Relaxed structures from a DFT study of N on W's site in free-standing monolayer WSi2N4

They can include metastable forms and reference structures, such as a clean host or a free molecule. Learned potentials proposed many of the starting structures, and made any amorphous part.

A slab (N145Si72W35, charge -2, net moment 1 μB), relaxed in HSE06:
252
Lattice="17.3367 0 0 -8.6683 15.014 0 0 0 23" pbc="T T F"
N 4.331 0.826 8.031
N 7.221 0.832 8.025
N 10.11 0.832 8.022
N 13.001 0.83 8.022
N 2.888 3.326 8.031
N 5.777 3.332 8.023
N 8.667 3.335 8.024
N 11.557 3.334 8.025
N 14.448 3.332 8.025
N -1.438 5.828 8.013
N 1.443 5.831 8.013
N 4.333 5.835 8.023
N 7.223 5.837 8.024
N 10.113 5.837 8.024
N 13.005 5.836 8.021
N -2.883 8.334 8.017
N 0.003 8.339 8.017
N 2.888 8.339 8.018
N 5.778 8.339 8.024
N 8.669 8.339 8.025
N 11.56 8.338 8.024
N -4.321 10.83 8.014
N -1.439 10.839 8.017
N 1.444 10.842 8.018
N 4.329 10.838 8.019
N 7.223 10.841 8.028
N 10.116 10.839 8.028
N -5.752 13.321 7.964
N -2.883 13.34 8.025
N -0.001 13.344 8.022
N 2.884 13.343 8.019
N 5.767 13.335 7.987
N 8.669 13.337 8.026
N 1.446 0.81 8.06
N 15.897 0.824 8.071
N 0.003 3.282 8.116
Si 2.882 1.65 8.549
Si 5.772 1.661 8.53
Si 8.667 1.665 8.529
Si 11.561 1.662 8.53
Si 14.448 1.657 8.542
Si -1.447 4.157 8.539
Si 1.447 4.161 8.532
Si 4.332 4.165 8.529
Si 7.222 4.168 8.528
Si 10.114 4.168 8.529
Si 13.005 4.166 8.531
Si -2.884 6.667 8.522
Si 0 6.67 8.522
Si 2.888 6.672 8.523
Si 5.779 6.674 8.529
Si 8.669 6.675 8.529
Si 11.56 6.672 8.529
Si -4.329 9.17 8.526
Si -1.442 9.173 8.524
Si 1.446 9.176 8.524
Si 4.335 9.178 8.528
Si 7.224 9.182 8.532
Si 10.114 9.179 8.532
Si -5.769 11.674 8.522
Si -2.886 11.671 8.524
Si 0.002 11.677 8.525
Si 2.891 11.678 8.526
Si 5.778 11.685 8.529
Si 8.669 11.685 8.545
Si -4.342 14.162 8.528
Si -1.446 14.176 8.53
Si 1.447 14.177 8.528
Si 4.343 14.169 8.53
Si 0.008 1.595 8.613
Si -7.208 14.137 8.562
Si 7.219 14.154 8.597
N -7.078 14.07 10.226
N 2.869 1.659 10.271
N 5.771 1.67 10.258
N 8.661 1.668 10.257
N 11.542 1.668 10.257
N 14.415 1.674 10.26
N -1.46 4.212 10.256
N 1.463 4.238 10.253
N 4.339 4.173 10.258
N 7.221 4.171 10.257
N 10.107 4.172 10.257
N 12.995 4.183 10.258
N -2.89 6.684 10.252
N 0 6.693 10.252
N 2.895 6.693 10.253
N 5.78 6.676 10.257
N 8.667 6.673 10.258
N 11.556 6.674 10.257
N -4.327 9.169 10.255
N -1.441 9.179 10.254
N 1.445 9.182 10.254
N 4.334 9.18 10.256
N 7.223 9.177 10.259
N 10.114 9.173 10.259
N -5.748 11.653 10.253
N -2.877 11.67 10.253
N 0.001 11.678 10.255
N 2.882 11.677 10.255
N 5.767 11.676 10.257
N 8.668 11.693 10.267
N 7.158 14.145 10.264
N -4.325 14.17 10.263
N -1.445 14.18 10.258
N 1.438 14.179 10.256
N 4.321 14.178 10.257
N -0.003 1.669 10.399
W 5.775 0.001 11.5
W 8.665 0 11.5
W 14.462 0.007 11.5
N 0.474 0.83 11.5
W 4.325 2.498 11.5
W 7.217 2.502 11.5
W 10.104 2.503 11.5
W 12.984 2.505 11.5
W 1.453 2.625 11.499
W 15.82 2.559 11.5
W -2.896 5.029 11.5
W 0.001 5.042 11.5
W 2.909 5.04 11.5
W 5.781 5.007 11.5
W 8.665 5.006 11.5
W 11.551 5.008 11.5
W -4.334 7.51 11.5
W -1.446 7.519 11.5
W 1.447 7.523 11.5
W 4.339 7.52 11.5
W 7.224 7.512 11.5
W 10.111 7.51 11.5
W -5.772 10.001 11.5
W -2.884 10.008 11.5
W 0.002 10.014 11.5
W 2.889 10.015 11.5
W 5.78 10.017 11.5
W 8.667 10.022 11.5
W -7.197 12.513 11.5
W -4.317 12.499 11.5
W -1.442 12.51 11.5
W 1.443 12.513 11.5
W 4.327 12.513 11.5
W 7.21 12.56 11.5
W -5.821 14.958 11.5
W 2.885 15.012 11.5
N -0.003 1.669 12.6
N 2.869 1.659 12.728
N 5.771 1.67 12.742
N 8.661 1.668 12.743
N 11.542 1.668 12.743
N 14.415 1.674 12.74
N -1.46 4.212 12.743
N 1.463 4.237 12.746
N 4.339 4.173 12.742
N 7.221 4.171 12.743
N 10.107 4.172 12.742
N 12.995 4.183 12.742
N -2.89 6.684 12.748
N 0 6.693 12.748
N 2.895 6.693 12.747
N 5.78 6.676 12.743
N 8.667 6.673 12.742
N 11.556 6.674 12.743
N -4.327 9.169 12.745
N -1.441 9.179 12.746
N 1.445 9.182 12.746
N 4.334 9.18 12.744
N 7.223 9.177 12.741
N 10.114 9.173 12.741
N -5.748 11.653 12.747
N -2.877 11.67 12.747
N 0.001 11.678 12.745
N 2.882 11.677 12.745
N 5.767 11.676 12.743
N 8.668 11.693 12.733
N 7.158 14.146 12.735
N -4.325 14.171 12.737
N -1.445 14.18 12.741
N 1.438 14.179 12.744
N 4.321 14.178 12.743
N -7.079 14.07 12.773
Si 0.008 1.595 14.386
Si -7.208 14.137 14.438
Si 7.219 14.154 14.403
Si 2.882 1.65 14.45
Si 5.772 1.661 14.47
Si 8.667 1.665 14.471
Si 11.561 1.662 14.469
Si 14.448 1.657 14.457
Si -1.447 4.157 14.461
Si 1.447 4.161 14.468
Si 4.332 4.165 14.47
Si 7.222 4.168 14.471
Si 10.114 4.168 14.471
Si 13.005 4.166 14.468
Si -2.884 6.667 14.477
Si 0 6.67 14.478
Si 2.888 6.672 14.477
Si 5.779 6.674 14.471
Si 8.669 6.675 14.471
Si 11.56 6.672 14.471
Si -4.329 9.17 14.474
Si -1.441 9.173 14.476
Si 1.446 9.176 14.476
Si 4.335 9.178 14.472
Si 7.224 9.182 14.468
Si 10.114 9.179 14.468
Si -5.769 11.674 14.478
Si -2.886 11.671 14.476
Si 0.002 11.677 14.474
Si 2.891 11.678 14.474
Si 5.778 11.685 14.471
Si 8.669 11.685 14.455
Si -4.342 14.162 14.472
Si -1.446 14.176 14.469
Si 1.447 14.177 14.472
Si 4.343 14.169 14.469
N 1.445 0.81 14.939
N 15.897 0.824 14.928
N 0.003 3.282 14.883
N 4.33 0.826 14.968
N 7.221 0.832 14.975
N 10.11 0.832 14.977
N 13.001 0.83 14.978
N 2.888 3.326 14.968
N 5.777 3.332 14.976
N 8.667 3.335 14.976
N 11.557 3.334 14.975
N 14.448 3.332 14.974
N -1.438 5.828 14.986
N 1.443 5.831 14.986
N 4.333 5.835 14.976
N 7.223 5.837 14.976
N 10.113 5.837 14.976
N 13.005 5.836 14.979
N -2.882 8.334 14.982
N 0.003 8.339 14.983
N 2.888 8.339 14.982
N 5.778 8.339 14.976
N 8.669 8.339 14.975
N 11.56 8.338 14.976
N -4.321 10.83 14.985
N -1.439 10.839 14.983
N 1.444 10.842 14.982
N 4.329 10.838 14.981
N 7.223 10.841 14.972
N 10.116 10.839 14.972
N -5.752 13.321 15.036
N -2.883 13.34 14.975
N -0.001 13.344 14.978
N 2.884 13.343 14.98
N 5.767 13.335 15.013
N 8.669 13.337 14.974

A slab (N145Si72W35, charge +1), relaxed in rev-vdW-DF2:
252
Lattice="17.4433 0 0 -8.7216 15.1063 0 0 0 23" pbc="T T F"
N 1.484 0.857 7.948
N 4.373 0.843 8.035
N 7.274 0.841 8.037
N 10.181 0.838 8.039
N 16 0.825 8.033
N 14.541 3.342 8.049
N 2.916 3.366 8.035
N 5.821 3.361 8.037
N 8.726 3.358 8.035
N 11.632 3.353 8.034
N -1.454 5.864 8.039
N 1.454 5.867 8.042
N 4.365 5.879 8.037
N 7.271 5.878 8.035
N 10.176 5.875 8.033
N 13.083 5.869 8.033
N -2.912 8.39 8.033
N -0.005 8.386 8.033
N 2.903 8.388 8.036
N 5.816 8.398 8.039
N 8.72 8.398 8.033
N 11.624 8.395 8.033
N -4.37 10.915 8.039
N -1.462 10.909 8.033
N 1.444 10.904 8.032
N 4.35 10.903 8.034
N 10.165 10.922 8.049
N -2.914 13.432 8.042
N -0.005 13.426 8.036
N 2.896 13.422 8.034
N 5.787 13.412 7.995
N 8.714 13.444 8.032
N 13.094 0.835 8.055
N 0.004 3.346 8.054
N 7.27 10.923 8.055
N -5.822 13.436 8.053
Si 0.022 1.659 8.441
Si -7.274 14.296 8.441
Si 2.928 1.69 8.515
Si 5.827 1.684 8.529
Si 8.729 1.68 8.528
Si 11.635 1.676 8.53
Si 14.55 1.665 8.549
Si -1.456 4.189 8.531
Si 1.464 4.195 8.538
Si 4.372 4.204 8.529
Si 7.276 4.201 8.527
Si 10.18 4.196 8.524
Si 13.084 4.19 8.524
Si -2.909 6.71 8.523
Si -0.001 6.71 8.526
Si 2.909 6.713 8.528
Si 5.82 6.719 8.528
Si 8.724 6.718 8.524
Si 11.629 6.714 8.522
Si -4.365 9.232 8.523
Si -1.458 9.229 8.523
Si 1.448 9.227 8.525
Si 4.356 9.228 8.529
Si 7.269 9.239 8.53
Si 10.17 9.236 8.524
Si -0.006 11.747 8.525
Si 2.897 11.743 8.523
Si 5.799 11.747 8.525
Si -5.821 11.751 8.531
Si -2.911 11.75 8.526
Si 8.717 11.769 8.548
Si 7.234 14.248 8.545
Si -4.357 14.276 8.538
Si -1.453 14.269 8.528
Si 1.449 14.265 8.529
Si 4.351 14.254 8.525
N 0.135 1.555 10.23
N -7.308 14.446 10.23
N 14.599 1.639 10.3
N 2.933 1.694 10.267
N 5.823 1.684 10.275
N 8.728 1.683 10.274
N 11.642 1.678 10.276
N -1.43 4.174 10.277
N 1.463 4.187 10.284
N 4.37 4.201 10.276
N 7.277 4.201 10.273
N 10.184 4.196 10.271
N 13.093 4.184 10.27
N -2.905 6.709 10.269
N 0.001 6.71 10.271
N 2.91 6.711 10.274
N 5.821 6.717 10.274
N 8.726 6.721 10.271
N 11.631 6.715 10.268
N -4.364 9.235 10.269
N -1.456 9.23 10.269
N 1.448 9.226 10.272
N 4.356 9.226 10.275
N 7.274 9.243 10.276
N 10.17 9.246 10.27
N -0.008 11.747 10.272
N 2.89 11.739 10.27
N 5.785 11.732 10.277
N -5.822 11.781 10.277
N -2.91 11.753 10.271
N 8.719 11.824 10.3
N 7.118 14.181 10.253
N -4.363 14.28 10.284
N -1.455 14.271 10.274
N 1.446 14.266 10.275
N 4.331 14.251 10.277
N 0.624 0.36 10.935
W 2.913 0.014 11.546
W 5.822 0.007 11.529
W 8.721 0.002 11.527
W 11.619 0.001 11.527
W 1.469 2.515 11.546
W 4.374 2.525 11.527
W 7.277 2.524 11.528
W 10.185 2.519 11.525
W 13.113 2.501 11.524
W 0.01 5.036 11.526
W 2.917 5.039 11.529
W 5.825 5.04 11.528
W 8.73 5.041 11.525
W 11.637 5.034 11.521
W 14.538 5.027 11.518
W 1.453 7.55 11.526
W -4.36 7.554 11.519
W -1.454 7.551 11.522
W 4.363 7.552 11.527
W 7.274 7.561 11.525
W 10.178 7.561 11.521
W -2.909 10.072 11.522
W -0.005 10.068 11.524
W 2.898 10.064 11.527
W 5.81 10.062 11.527
W 8.722 10.106 11.523
W 11.623 10.077 11.518
W -4.355 12.597 11.526
W -1.457 12.59 11.526
W 1.443 12.584 11.527
W 4.331 12.571 11.529
W 7.207 12.62 11.531
W 5.811 15.038 11.531
W -1.391 2.519 11.558
W -7.235 12.642 11.558
N 2.91 1.68 12.789
N 5.822 1.684 12.782
N 8.729 1.683 12.779
N 11.642 1.68 12.775
N 14.586 1.662 12.771
N -0.029 1.827 12.798
N -1.45 4.202 12.772
N 1.468 4.199 12.782
N 4.37 4.2 12.782
N 7.278 4.202 12.78
N 10.185 4.198 12.776
N 13.093 4.188 12.771
N -2.906 6.709 12.77
N -0.001 6.712 12.777
N 2.91 6.713 12.78
N 5.822 6.718 12.779
N 8.728 6.722 12.776
N 11.632 6.716 12.772
N -4.365 9.235 12.77
N -1.458 9.229 12.775
N 1.447 9.226 12.779
N 4.356 9.226 12.779
N 7.276 9.242 12.775
N 10.173 9.245 12.771
N -5.808 11.75 12.772
N -2.91 11.749 12.777
N -0.008 11.747 12.779
N 2.889 11.739 12.785
N 5.786 11.731 12.781
N 8.733 11.801 12.77
N -7.154 14.168 12.798
N 7.128 14.186 12.789
N -4.351 14.278 12.782
N -1.453 14.27 12.78
N 1.446 14.266 12.779
N 4.331 14.252 12.781
Si -0.003 1.679 14.515
Si 2.906 1.678 14.544
Si 5.82 1.682 14.53
Si 8.727 1.68 14.526
Si 11.635 1.677 14.522
Si 14.549 1.667 14.525
Si -1.446 4.194 14.534
Si 1.454 4.196 14.538
Si 4.367 4.199 14.53
Si 7.275 4.2 14.527
Si 10.181 4.197 14.524
Si 13.087 4.192 14.52
Si -2.909 6.712 14.518
Si -0.001 6.713 14.525
Si 2.909 6.715 14.527
Si 5.819 6.718 14.526
Si 8.725 6.718 14.524
Si 11.629 6.714 14.52
Si -4.364 9.232 14.518
Si -1.457 9.23 14.523
Si 1.45 9.229 14.526
Si 4.358 9.23 14.526
Si 7.27 9.238 14.522
Si 10.174 9.238 14.52
Si -2.908 11.749 14.525
Si -0.004 11.747 14.526
Si 2.899 11.745 14.532
Si -5.813 11.757 14.533
Si 5.803 11.751 14.534
Si 8.718 11.767 14.525
Si -7.269 14.264 14.515
Si -4.361 14.267 14.537
Si -1.452 14.268 14.527
Si 1.451 14.265 14.526
Si 4.356 14.256 14.534
Si 7.251 14.257 14.501
N 1.452 0.838 15.003
N 4.364 0.842 15.02
N 7.272 0.841 15.016
N 10.18 0.839 15.012
N 13.089 0.836 15.005
N 15.995 0.828 15.011
N 0.003 3.365 15.044
N 2.912 3.358 15.02
N 5.82 3.36 15.018
N 8.727 3.359 15.015
N 11.634 3.356 15.012
N 14.541 3.35 15.005
N -1.456 5.873 15.01
N 1.455 5.876 15.015
N 4.364 5.878 15.016
N 7.273 5.879 15.015
N 10.178 5.876 15.012
N 13.083 5.871 15.007
N -2.912 8.39 15.007
N -0.005 8.39 15.015
N 2.905 8.391 15.016
N 5.817 8.397 15.012
N 8.723 8.398 15.012
N 11.626 8.395 15.007
N -4.363 10.909 15.01
N -1.459 10.907 15.015
N 1.445 10.905 15.02
N 4.352 10.905 15.02
N 7.268 10.917 15.005
N 10.172 10.918 15.005
N -5.806 13.427 15.043
N -2.906 13.428 15.015
N -0.003 13.426 15.016
N 2.898 13.423 15.021
N 8.715 13.438 15.011
N 5.796 13.417 15.052

A slab (N145Si72W35, net moment 1 μB), relaxed in rev-vdW-DF2:
252
Lattice="17.4433 0 0 -8.7216 15.1063 0 0 0 23" pbc="T T F"
N 1.48 0.854 7.945
N 4.37 0.842 8.026
N 7.272 0.84 8.026
N 10.178 0.838 8.026
N 13.09 0.835 8.035
N 15.997 0.826 8.021
N 0.002 3.345 8.047
N 14.54 3.345 8.032
N 2.914 3.364 8.026
N 5.819 3.36 8.026
N 8.725 3.358 8.023
N 11.631 3.353 8.022
N -1.454 5.864 8.029
N 1.452 5.866 8.031
N 4.364 5.878 8.025
N 7.27 5.877 8.023
N 10.176 5.875 8.021
N 13.082 5.87 8.021
N -2.912 8.39 8.022
N -0.006 8.386 8.022
N 2.902 8.387 8.023
N 5.815 8.396 8.026
N 8.72 8.396 8.022
N 11.625 8.395 8.022
N -4.371 10.915 8.029
N -1.462 10.908 8.022
N 1.443 10.904 8.019
N 4.349 10.902 8.018
N 7.268 10.919 8.036
N 10.167 10.919 8.032
N -5.824 13.436 8.048
N -2.915 13.431 8.031
N -0.007 13.426 8.023
N 2.895 13.422 8.018
N 5.789 13.413 7.982
N 8.714 13.441 8.021
Si 0.018 1.657 8.449
Si -7.278 14.294 8.45
Si 2.923 1.687 8.52
Si 5.823 1.682 8.525
Si 8.727 1.679 8.523
Si 11.635 1.674 8.523
Si 14.547 1.666 8.54
Si -1.457 4.187 8.531
Si 1.461 4.193 8.536
Si 4.369 4.202 8.525
Si 7.274 4.2 8.522
Si 10.179 4.196 8.519
Si 13.084 4.19 8.519
Si -2.909 6.71 8.519
Si -0.002 6.709 8.523
Si 2.907 6.712 8.523
Si 5.818 6.718 8.523
Si 8.723 6.718 8.519
Si 11.629 6.714 8.518
Si -4.365 9.232 8.52
Si -1.459 9.229 8.519
Si 1.448 9.227 8.52
Si 4.356 9.229 8.522
Si 7.268 9.239 8.523
Si 10.171 9.237 8.52
Si -0.007 11.747 8.52
Si 2.897 11.744 8.516
Si 5.8 11.749 8.519
Si -5.824 11.751 8.532
Si -2.913 11.75 8.523
Si 8.717 11.765 8.541
Si 7.236 14.249 8.549
Si -4.36 14.275 8.537
Si -1.455 14.268 8.524
Si 1.449 14.264 8.522
Si 4.353 14.255 8.519
N 0.13 1.55 10.232
N -7.315 14.445 10.233
N 2.927 1.69 10.265
N 5.821 1.683 10.269
N 8.727 1.681 10.266
N 11.638 1.676 10.265
N 14.585 1.653 10.282
N -1.435 4.174 10.272
N 1.462 4.19 10.278
N 4.368 4.2 10.268
N 7.275 4.2 10.265
N 10.182 4.197 10.263
N 13.092 4.187 10.262
N -2.905 6.71 10.262
N 0.001 6.71 10.265
N 2.909 6.712 10.266
N 5.819 6.717 10.265
N 8.726 6.719 10.263
N 11.631 6.715 10.261
N -4.363 9.235 10.262
N -1.457 9.23 10.263
N 1.448 9.227 10.263
N 4.355 9.226 10.265
N 7.271 9.241 10.266
N 10.172 9.244 10.262
N -0.007 11.747 10.263
N 2.891 11.74 10.259
N 5.788 11.733 10.264
N -5.824 11.777 10.273
N -2.91 11.752 10.265
N 8.724 11.805 10.282
N 7.141 14.194 10.251
N -4.362 14.277 10.279
N -1.455 14.27 10.266
N 1.446 14.265 10.265
N 4.333 14.252 10.264
N 0.626 0.362 10.944
W 2.911 0.005 11.546
W 5.821 0.006 11.522
W 8.722 0.001 11.518
W 11.622 -0.001 11.516
W -1.403 2.502 11.546
W 1.459 2.519 11.545
W 4.37 2.523 11.52
W 7.276 2.523 11.52
W 10.184 2.518 11.516
W 13.107 2.503 11.514
W -2.902 5.028 11.512
W 0.007 5.036 11.52
W 2.916 5.038 11.521
W 5.823 5.04 11.52
W 8.729 5.04 11.516
W 11.637 5.034 11.514
W -4.36 7.554 11.513
W -1.454 7.551 11.515
W 1.453 7.551 11.518
W 4.362 7.553 11.518
W 7.273 7.561 11.517
W 10.178 7.561 11.514
W -5.819 10.079 11.512
W -2.909 10.072 11.516
W -0.005 10.068 11.517
W 2.899 10.066 11.517
W 5.81 10.065 11.517
W 8.721 10.1 11.514
W -7.256 12.641 11.547
W -4.357 12.595 11.521
W -1.456 12.589 11.518
W 1.445 12.584 11.517
W 4.336 12.574 11.518
W 7.222 12.622 11.52
W 5.82 15.05 11.52
N 2.906 1.678 12.783
N 5.822 1.684 12.774
N 8.728 1.682 12.77
N 11.639 1.678 12.766
N 14.577 1.67 12.762
N -0.01 1.833 12.797
N -1.45 4.198 12.766
N 1.465 4.205 12.777
N 4.369 4.2 12.774
N 7.277 4.201 12.771
N 10.184 4.198 12.768
N 13.092 4.189 12.764
N -2.907 6.71 12.764
N 0 6.713 12.77
N 2.91 6.715 12.771
N 5.82 6.718 12.77
N 8.728 6.72 12.768
N 11.632 6.716 12.765
N -4.364 9.234 12.764
N -1.457 9.229 12.769
N 1.448 9.228 12.771
N 4.357 9.228 12.77
N 7.273 9.24 12.766
N 10.173 9.244 12.764
N -2.908 11.749 12.771
N -0.006 11.746 12.771
N 2.891 11.74 12.775
N 5.789 11.734 12.77
N -5.811 11.752 12.767
N 8.734 11.789 12.763
N -7.139 14.181 12.798
N 7.153 14.201 12.764
N -4.347 14.273 12.778
N -1.451 14.269 12.772
N 1.448 14.266 12.77
N 4.335 14.253 12.77
Si 0.002 1.684 14.498
Si 2.904 1.677 14.534
Si 5.819 1.681 14.519
Si 8.728 1.68 14.514
Si 11.637 1.676 14.51
Si 14.552 1.668 14.511
Si -1.443 4.192 14.523
Si 1.451 4.196 14.53
Si 4.365 4.199 14.519
Si 7.274 4.2 14.516
Si 10.182 4.197 14.512
Si 13.089 4.191 14.509
Si -2.907 6.712 14.509
Si 0 6.713 14.516
Si 2.909 6.716 14.516
Si 5.819 6.719 14.514
Si 8.725 6.719 14.513
Si 11.631 6.715 14.51
Si -4.363 9.233 14.509
Si -1.456 9.23 14.513
Si 1.451 9.231 14.516
Si 4.36 9.234 14.514
Si 7.27 9.24 14.51
Si 10.175 9.24 14.51
Si -2.907 11.75 14.516
Si -0.002 11.748 14.516
Si 2.903 11.747 14.52
Si -5.813 11.761 14.524
Si 5.808 11.755 14.517
Si 8.721 11.768 14.511
Si -7.262 14.266 14.499
Si -4.362 14.265 14.531
Si -1.451 14.268 14.516
Si 1.455 14.265 14.514
Si 4.363 14.258 14.517
Si 7.26 14.263 14.473
N 1.455 0.84 15.009
N 4.366 0.842 15.016
N 7.273 0.841 15.012
N 10.181 0.839 15.008
N 13.09 0.837 15
N 15.998 0.833 15.001
N 2.912 3.36 15.016
N 5.82 3.36 15.014
N 8.728 3.359 15.01
N 11.634 3.356 15.006
N 14.542 3.352 15.003
N -1.455 5.875 15.007
N 1.456 5.879 15.012
N 4.365 5.878 15.011
N 7.273 5.879 15.01
N 10.178 5.876 15.008
N 13.083 5.872 15.004
N -2.91 8.39 15.005
N -0.003 8.391 15.011
N 2.906 8.393 15.012
N 5.817 8.397 15.008
N 8.723 8.398 15.007
N 11.627 8.394 15.004
N -4.361 10.909 15.007
N -1.456 10.908 15.011
N 1.448 10.907 15.015
N 4.355 10.907 15.015
N 7.27 10.917 15
N 10.174 10.918 15.003
N -2.902 13.428 15.013
N 0 13.427 15.012
N 2.902 13.425 15.015
N 5.804 13.422 15.037
N 8.72 13.439 15.002
N 0.004 3.371 15.054
N -5.8 13.425 15.055

A slab (N145Si72W35, charge -1), relaxed in rev-vdW-DF2:
252
Lattice="17.4433 0 0 -8.7216 15.1063 0 0 0 23" pbc="T T F"
N 1.456 0.815 8.046
N 4.359 0.832 8.01
N 7.267 0.837 8.004
N 10.174 0.837 8.002
N 13.083 0.835 8.005
N 2.908 3.348 8.01
N 5.815 3.354 8.003
N 8.721 3.356 8.003
N 11.629 3.355 8.004
N 14.538 3.35 8.007
N -1.447 5.863 7.998
N 1.452 5.867 7.994
N 4.361 5.872 8.002
N 7.268 5.874 8.003
N 10.175 5.874 8.003
N 13.084 5.872 8.002
N -2.902 8.385 7.998
N 0.002 8.389 7.997
N 2.906 8.39 7.998
N 5.815 8.393 8.004
N 8.722 8.393 8.004
N 11.63 8.39 8.004
N -4.351 10.898 7.998
N -1.449 10.905 7.997
N 1.451 10.907 7.997
N 4.355 10.905 7.997
N 7.269 10.911 8.011
N 10.176 10.91 8.012
N -5.789 13.405 7.95
N -2.901 13.423 8.003
N -0.001 13.426 8.001
N 2.901 13.424 7.997
N 5.802 13.418 7.976
N 8.721 13.426 8.014
N 15.997 0.825 8.056
N 0.004 3.308 8.089
Si 2.906 1.665 8.525
Si 5.811 1.673 8.507
Si 8.721 1.676 8.506
Si 11.631 1.673 8.507
Si 14.536 1.668 8.52
Si -1.456 4.184 8.516
Si 1.46 4.19 8.508
Si 4.362 4.193 8.506
Si 7.268 4.195 8.506
Si 10.176 4.195 8.506
Si 13.083 4.192 8.508
Si -2.904 6.708 8.501
Si 0.001 6.711 8.501
Si 2.907 6.714 8.5
Si 5.816 6.716 8.506
Si 8.722 6.716 8.507
Si 11.63 6.713 8.506
Si -4.357 9.226 8.505
Si -1.451 9.229 8.502
Si 1.454 9.231 8.502
Si 4.36 9.233 8.505
Si 7.269 9.238 8.509
Si 10.175 9.235 8.509
Si -5.805 11.745 8.502
Si -2.903 11.744 8.502
Si 0.001 11.748 8.503
Si 2.906 11.748 8.501
Si 5.809 11.752 8.505
Si 8.721 11.758 8.526
Si -7.248 14.226 8.534
Si -4.363 14.252 8.504
Si -1.453 14.264 8.507
Si 1.454 14.264 8.505
Si 4.363 14.257 8.507
Si 0.009 1.616 8.574
Si 7.258 14.24 8.569
N 5.81 1.682 10.248
N 8.717 1.679 10.247
N 11.617 1.678 10.247
N 4.368 4.201 10.247
N 7.268 4.198 10.247
N 10.172 4.198 10.247
N 13.077 4.204 10.248
N 1.473 4.257 10.244
N -2.908 6.723 10.243
N 0.001 6.731 10.243
N 2.913 6.733 10.243
N 5.817 6.719 10.247
N 8.722 6.717 10.248
N 11.627 6.716 10.247
N -4.354 9.226 10.246
N -1.451 9.234 10.244
N 1.453 9.236 10.244
N 4.359 9.235 10.246
N 7.27 9.238 10.249
N 10.173 9.235 10.249
N -5.786 11.727 10.248
N -2.896 11.743 10.243
N 0 11.748 10.245
N 2.897 11.746 10.243
N 5.794 11.741 10.246
N -7.125 14.153 10.222
N -1.454 14.267 10.248
N 1.446 14.266 10.246
N 4.339 14.263 10.246
N 2.893 1.674 10.261
N 14.519 1.685 10.253
N -1.467 4.229 10.251
N 8.724 11.783 10.263
N 7.185 14.221 10.265
N -4.349 14.261 10.251
N -0.002 1.699 10.376
W 5.813 0.002 11.5
W 8.718 0 11.501
W 11.62 -0.001 11.501
N 0.479 0.796 11.5
W 4.358 2.518 11.5
W 7.265 2.519 11.501
W 10.169 2.519 11.501
W 13.068 2.517 11.501
W 1.47 2.634 11.5
W 15.93 2.568 11.5
W 5.819 5.041 11.501
W 8.721 5.039 11.501
W 11.624 5.039 11.501
W -2.916 5.057 11.501
W 0.003 5.069 11.5
W 2.928 5.07 11.5
W -4.361 7.555 11.501
W -1.455 7.563 11.501
W 1.456 7.567 11.501
W 4.366 7.565 11.501
W 7.27 7.561 11.501
W 10.174 7.558 11.501
W -5.808 10.062 11.501
W -2.902 10.069 11.501
W 0.001 10.074 11.501
W 2.904 10.075 11.501
W 5.814 10.074 11.501
W 8.721 10.092 11.501
W -7.23 12.607 11.5
W -4.342 12.579 11.5
W -1.451 12.587 11.501
W 1.449 12.588 11.501
W 4.345 12.585 11.501
W 7.229 12.638 11.501
W -5.846 15.062 11.5
W 5.819 15.095 11.501
N -0.002 1.698 12.624
N 2.893 1.674 12.739
N 14.519 1.685 12.748
N -1.467 4.229 12.75
N 8.724 11.783 12.738
N 7.185 14.221 12.736
N -4.349 14.26 12.749
N 5.81 1.682 12.753
N 8.717 1.679 12.754
N 11.617 1.678 12.755
N 4.368 4.201 12.753
N 7.268 4.198 12.754
N 10.172 4.198 12.754
N 13.077 4.204 12.753
N 1.473 4.257 12.757
N -2.908 6.723 12.758
N 0.001 6.731 12.758
N 2.913 6.733 12.758
N 5.817 6.719 12.754
N 8.722 6.717 12.754
N 11.627 6.716 12.754
N -4.354 9.226 12.755
N -1.451 9.234 12.757
N 1.453 9.236 12.757
N 4.359 9.235 12.755
N 7.27 9.238 12.753
N 10.173 9.235 12.752
N -5.786 11.727 12.752
N -2.896 11.743 12.758
N -0.001 11.749 12.756
N 2.897 11.746 12.759
N 5.794 11.741 12.755
N -7.125 14.153 12.778
N -1.454 14.267 12.753
N 1.446 14.266 12.755
N 4.339 14.263 12.755
Si 0.009 1.616 14.427
Si 7.258 14.24 14.432
Si 2.906 1.665 14.475
Si 5.812 1.673 14.494
Si 8.721 1.676 14.495
Si 11.631 1.673 14.494
Si 14.536 1.668 14.481
Si -1.456 4.184 14.485
Si 1.46 4.19 14.493
Si 4.362 4.193 14.495
Si 7.268 4.195 14.495
Si 10.176 4.195 14.495
Si 13.083 4.192 14.493
Si -2.904 6.708 14.5
Si 0.001 6.711 14.501
Si 2.907 6.714 14.501
Si 5.816 6.716 14.495
Si 8.722 6.716 14.495
Si 11.63 6.713 14.495
Si -4.357 9.226 14.496
Si -1.451 9.229 14.499
Si 1.454 9.231 14.5
Si 4.36 9.233 14.497
Si 7.269 9.238 14.493
Si 10.175 9.235 14.492
Si -5.805 11.745 14.499
Si -2.903 11.744 14.499
Si 0.001 11.748 14.498
Si 2.906 11.748 14.5
Si 5.809 11.752 14.496
Si 8.721 11.758 14.475
Si -7.248 14.226 14.466
Si -4.363 14.252 14.496
Si -1.453 14.264 14.494
Si 1.454 14.264 14.496
Si 4.363 14.257 14.494
N 15.997 0.825 14.945
N 0.004 3.308 14.912
N 1.456 0.815 14.954
N 4.359 0.832 14.99
N 7.267 0.837 14.997
N 10.174 0.837 14.999
N 13.083 0.835 14.997
N 2.908 3.348 14.991
N 5.815 3.354 14.998
N 8.721 3.356 14.999
N 11.629 3.355 14.998
N 14.538 3.35 14.994
N -1.447 5.862 15.003
N 1.452 5.867 15.007
N 4.361 5.872 14.999
N 7.268 5.874 14.998
N 10.175 5.874 14.998
N 13.084 5.872 15
N -2.902 8.385 15.003
N 0.002 8.389 15.004
N 2.906 8.39 15.004
N 5.815 8.393 14.998
N 8.722 8.393 14.997
N 11.63 8.391 14.997
N -4.351 10.898 15.003
N -1.45 10.905 15.004
N 1.451 10.907 15.004
N 4.355 10.905 15.005
N 7.269 10.911 14.99
N 10.176 10.91 14.989
N -5.789 13.405 15.05
N -2.901 13.423 14.997
N -0.001 13.426 15
N 2.901 13.424 15.004
N 5.802 13.418 15.026
N 8.721 13.426 14.986
